Relaxed surfaces of AlTiOs2 (P4/mmm)

Miller indices refer to the conventional cell with roughly a = 4.3 Å, c = 3.0 Å. A slab's termination, or an adsorbate's site, needn't be the most stable one. Unless it was free, the lattice is the bulk crystal's, which may come from another functional.

A (111) slab (7 Al, 14 Os and 7 Ti atoms), relaxed in r2SCAN:
28
Lattice="5.264 0 0 1.7798 4.954 0 0 0 27.6164" pbc="T T F"
Ti 1.71 1.203 7.346
Al 5.46 3.84 7.266
Os 4.398 1.41 7.426
Os 2.814 3.662 7.426
Os 6.105 2.449 9.485
Os 4.369 4.917 9.485
Ti 6.998 4.922 9.487
Al 3.458 2.432 9.59
Al 1.709 1.202 11.651
Os 4.342 1.189 11.658
Os 2.587 3.684 11.658
Ti 5.228 3.677 11.671
Ti 3.446 2.424 13.808
Os 6.078 2.424 13.808
Os 4.336 4.901 13.808
Al 6.968 4.901 13.808
Ti 1.665 1.171 15.946
Os 4.306 1.164 15.959
Al 5.184 3.646 15.965
Os 2.551 3.659 15.959
Al 3.435 2.416 18.026
Os 6.052 2.399 18.131
Os 4.304 4.885 18.131
Ti 6.939 4.88 18.129
Os 4.078 1.186 20.191
Os 2.495 3.437 20.191
Ti 5.183 3.645 20.27
Al 1.433 1.008 20.351

A (100) slab (4 Al, 8 Os and 4 Ti atoms), relaxed in r2SCAN with the first 8 atoms held:
16
Lattice="3.0609 0 0 0 4.2826 0 0 0 29.6891" pbc="T T F"
Al 0 0 11.633
Os 1.53 2.141 11.633
Os 1.53 0 13.774
Ti 0 2.141 13.774
Al 0 0 15.915
Os 1.53 2.141 15.915
Os 1.53 0 18.056
Ti 0 2.141 18.056
Al 0 0 7.385
Os 1.53 2.141 7.389
Ti 0 2.141 9.441
Os 1.53 0 9.519
Al 0 0 20.16
Os 1.53 2.141 20.215
Os 1.53 0 22.286
Ti 0 2.141 22.318

A (001) slab (5 Al, 10 Os and 5 Ti atoms), relaxed in r2SCAN with the first 8 atoms held:
20
Lattice="4.2826 0 0 0 4.2826 0 0 0 28.4739" pbc="T T F"
Os 2.141 0 11.941
Os 0 2.141 11.941
Al 0 0 13.472
Ti 2.141 2.141 13.472
Os 2.141 0 15.002
Os 0 2.141 15.002
Al 0 0 16.533
Ti 2.141 2.141 16.533
Ti 2.142 2.141 7.426
Al 0 0 7.467
Os 2.141 0 8.826
Os 4.282 2.141 8.825
Al 0 0 10.437
Ti 2.142 2.141 10.458
Os 2.106 0 18.078
Os 0.042 2.141 18.071
Al 4.157 0 19.528
Ti 2.267 2.141 19.582
Os 0.36 2.141 21.082
Os 1.667 0 21.154

A (101) slab (6 Al, 12 Os and 6 Ti atoms), relaxed in r2SCAN with the first 8 atoms held:
24
Lattice="4.2826 0 0 0 5.264 0 0 0 28.3962" pbc="T T F"
Al 0 0.075 12.33
Os 0 2.707 12.33
Os 2.141 0.965 13.576
Ti 2.141 3.597 13.576
Al 0 1.855 14.821
Os 0 4.487 14.821
Ti 2.141 0.113 16.066
Os 2.141 2.745 16.066
Al 0 1.438 7.307
Os 0 4.076 7.597
Os 2.141 2.754 8.429
Ti 2.141 0.099 8.584
Os 0 0.94 9.83
Al 0 3.574 9.965
Ti 2.141 1.849 11.065
Os 2.141 4.487 11.061
Os 0 0.977 17.32
Al 0 3.617 17.326
Ti 2.141 1.909 18.524
Os 2.141 4.513 18.589
Al 0 0.131 19.816
Os 0 2.748 19.928
Os 2.141 1.257 20.88
Ti 2.141 3.885 21.002

A (221) slab (16 Al, 32 Os and 16 Ti atoms), relaxed in r2SCAN:
64
Lattice="6.0565 0 0 0 13.6595 0 0 0 25.5572" pbc="T T F"
Os 1.713 0.774 7.633
Os 4.344 0.774 7.633
Ti 0 12.548 7.93
Al 3.028 12.141 8.045
Ti 3.028 5.186 8.167
Al 0 5.285 8.169
Os 1.468 3.261 8.648
Os 4.589 3.261 8.648
Os 1.359 10.281 8.809
Os 4.698 10.281 8.809
Al 0 8.129 9.339
Ti 3.028 8.301 9.293
Ti 0 1.323 9.488
Al 3.028 1.383 9.639
Os 1.543 6.174 9.96
Os 4.514 6.174 9.96
Os 1.52 12.982 10.081
Os 4.537 12.982 10.081
Ti 0 4.119 10.735
Al 3.028 4.1 10.718
Ti 3.028 10.945 10.735
Al 0 11.002 10.866
Os 1.516 8.919 11.394
Os 4.54 8.919 11.394
Os 1.499 2.099 11.471
Os 4.557 2.099 11.471
Ti 3.028 0.018 12.125
Ti 0 6.9 12.074
Al 3.028 6.911 12.081
Al 0 13.655 12.101
Os 1.532 4.868 12.73
Os 4.524 4.868 12.73
Os 1.532 11.651 12.827
Os 4.524 11.651 12.827
Ti 3.028 2.842 13.432
Al 0 2.864 13.456
Ti 0 9.62 13.484
Al 3.028 9.608 13.476
Os 1.499 0.761 14.086
Os 4.557 0.761 14.086
Os 1.516 7.601 14.164
Os 4.54 7.601 14.164
Al 0 5.518 14.692
Ti 3.028 5.575 14.823
Ti 0 12.4 14.822
Al 3.028 12.419 14.839
Os 1.52 3.537 15.476
Os 4.537 3.537 15.476
Os 1.543 10.345 15.598
Os 4.514 10.345 15.598
Al 3.028 1.477 15.918
Ti 0 1.537 16.069
Al 0 8.391 16.218
Ti 3.028 8.218 16.265
Os 1.359 6.238 16.749
Os 4.698 6.238 16.749
Os 1.468 13.258 16.91
Os 4.589 13.258 16.91
Al 0 11.235 17.388
Ti 3.028 11.333 17.39
Al 3.028 4.378 17.512
Ti 0 3.972 17.627
Os 1.713 2.086 17.924
Os 4.344 2.086 17.924

A (112) slab (16 Al, 32 Os and 16 Ti atoms), relaxed in r2SCAN:
64
Lattice="6.0565 0 0 0 13.572 0 0 0 25.6272" pbc="T T F"
Os 1.274 12.692 7.591
Os 4.782 12.692 7.591
Ti 3.028 1.157 8.022
Al 0 1.458 8.052
Ti 3.028 8.398 8.068
Al 0 8.342 8.161
Os 1.63 3.353 8.736
Os 4.426 3.353 8.736
Os 1.462 10.345 8.666
Os 4.595 10.345 8.666
Ti 0 5.375 9.347
Al 3.028 5.475 9.377
Al 3.028 12.273 9.535
Ti 0 12.31 9.626
Os 1.533 7.502 9.973
Os 4.523 7.502 9.973
Os 1.52 0.739 10.098
Os 4.537 0.739 10.098
Ti 3.028 9.565 10.736
Al 0 2.781 10.772
Ti 3.028 2.786 10.776
Al 0 9.531 10.783
Os 1.506 4.825 11.433
Os 4.551 4.825 11.433
Os 1.526 11.581 11.504
Os 4.531 11.581 11.504
Al 3.028 0.098 12.135
Ti 0 6.847 12.094
Al 3.028 6.843 12.112
Ti 0 0.105 12.169
Os 1.509 2.122 12.834
Os 4.548 2.122 12.834
Os 1.52 8.864 12.793
Os 4.537 8.864 12.793
Al 0 4.144 13.516
Ti 3.028 4.14 13.533
Al 0 10.889 13.492
Ti 3.028 10.881 13.458
Os 1.503 12.978 14.123
Os 4.554 12.978 14.123
Os 1.523 6.161 14.194
Os 4.534 6.161 14.194
Al 3.028 1.456 14.845
Ti 0 1.421 14.891
Ti 0 8.201 14.852
Al 3.028 8.205 14.856
Os 1.509 10.247 15.529
Os 4.548 10.247 15.529
Os 1.495 3.484 15.654
Os 4.561 3.484 15.654
Ti 3.028 12.249 16.001
Al 0 12.286 16.092
Al 0 5.512 16.251
Ti 3.028 5.612 16.28
Os 1.398 7.633 16.891
Os 4.659 7.633 16.891
Os 1.566 0.641 16.961
Os 4.49 0.641 16.961
Al 3.028 2.644 17.466
Ti 0 2.588 17.56
Al 3.028 9.529 17.575
Ti 0 9.83 17.605
Os 1.754 11.867 18.036
Os 4.303 11.867 18.036
